Relaxed crystal structures

Sc4Ir2Pd (R-3m), relaxed in r2SCAN:
{"group": "R-3m", "cell": {"a": 4.545, "c": 22.129}, "sites": [["Sc", "6c", 0, 0, 0.1283], ["Sc", "6c", 0, 0, 0.3796], ["Ir", "6c", 0, 0, 0.2515], ["Pd", "3a", 0, 0, 0]]}

Sc5Co4Ag (P4/mmm), relaxed in r2SCAN:
{"group": "P4/mmm", "cell": {"a": 3.161, "c": 16.449}, "sites": [["Sc", "1a", 0, 0, 0], ["Sc", "2g", 0, 0, 0.1895], ["Sc", "2g", 0, 0, 0.3784], ["Co", "2h", 0.5, 0.5, 0.0956], ["Co", "2h", 0.5, 0.5, 0.2888], ["Ag", "1d", 0.5, 0.5, 0.5]]}

Sc5Co4Ag (P4/mmm), no spin, relaxed in r2SCAN:
{"group": "P4/mmm", "cell": {"a": 3.091, "c": 16.623}, "sites": [["Sc", "1a", 0, 0, 0], ["Sc", "2g", 0, 0, 0.1877], ["Sc", "2g", 0, 0, 0.3755], ["Co", "2h", 0.5, 0.5, 0.094], ["Co", "2h", 0.5, 0.5, 0.284], ["Ag", "1d", 0.5, 0.5, 0.5]]}

Sc4Ir2Pd (I4/mmm), relaxed in r2SCAN:
{"group": "I4/mmm", "cell": {"a": 3.159, "c": 26.027}, "sites": [["Pd", "2a", 0, 0, 0], ["Sc", "4e", 0, 0, 0.4328], ["Ir", "4e", 0, 0, 0.1319], ["Sc", "4e", 0, 0, 0.3058]]}
